Monoclinic Ca2NiI from first principles

Ca2NiI was modelled from Sr2PtI (P21/m; itself a constructed crystal) by replacing Pt by Ni, then replacing Sr by Ca.

Method
VASP relaxed the cell in PBEsol, with PBE PAW potentials (Ca_sv, Ni, I), a 520 eV cutoff, Gaussian smearing of 0.1 eV. A copy was also relaxed with the machine-learned potential PET-OMat-S.

Computing times, on virtual CPUs of a shared Intel Xeon server
Method | k-points | One run
PBEsol (VASP) | 6×9×4 | not given
r2SCAN (VASP) | 6×9×4 | not given
OFR2 (VASP) | 6×9×4 | not given
HSE06 (VASP) | 4×5×3 | not given
PET-OMat-S | n/a | under 1 s on 1 CPU
PBEsol+DMFT (w2dynamics) | 8×6×4 | 21 min on 8 CPUs
One run is the wall time to compute the 8-atom cell from scratch, at fixed geometry with those k-points, plus any analysis of its bands, orbitals and charges, which differs between methods. DMFT's k-points and times are for primitive cells, which can have fewer atoms, and one run covers its bands and all the iterations of its loop.

The properties listed below are for a state with no moment on Ni. The formation energy's elemental references include the I2 molecule.

Properties
Formation energy (eV/atom): PBEsol gives −0.749, PET-OMat-S gives −0.719
Volume per atom (Å³): PBEsol gives 26.96, PET-OMat-S gives 28.42
Bulk modulus (GPa): PET-OMat-S gives 27

It has no band gap in PBEsol. Dynamical mean-field theory (PBEsol+DMFT in w2dynamics; U = 8.9 eV and J = 0.93 eV on Ni d; a static U of 3 eV on I p) describes the paramagnet at 600 K. Such results depend on U and J, and some true Mott insulators stay metals. The paramagnet is a Fermi liquid. It has a mass enhancement of 1.0 and no large unscreened d moment.

Stability
At 0 K, PET-OMat-S finds no imaginary vibration in a supercell of 64 atoms.

Structure
Monoclinic, P21/m (No. 11), with a = 6.070 Å, b = 4.056 Å, c = 8.914 Å, β = 100.7°
Ca 2e (0.182, 3/4, 0.130), 2e (0.695, 1/4, 0.263)
I 2e (0.231, 1/4, 0.425)
Ni 2e (0.603, 3/4, 0.030)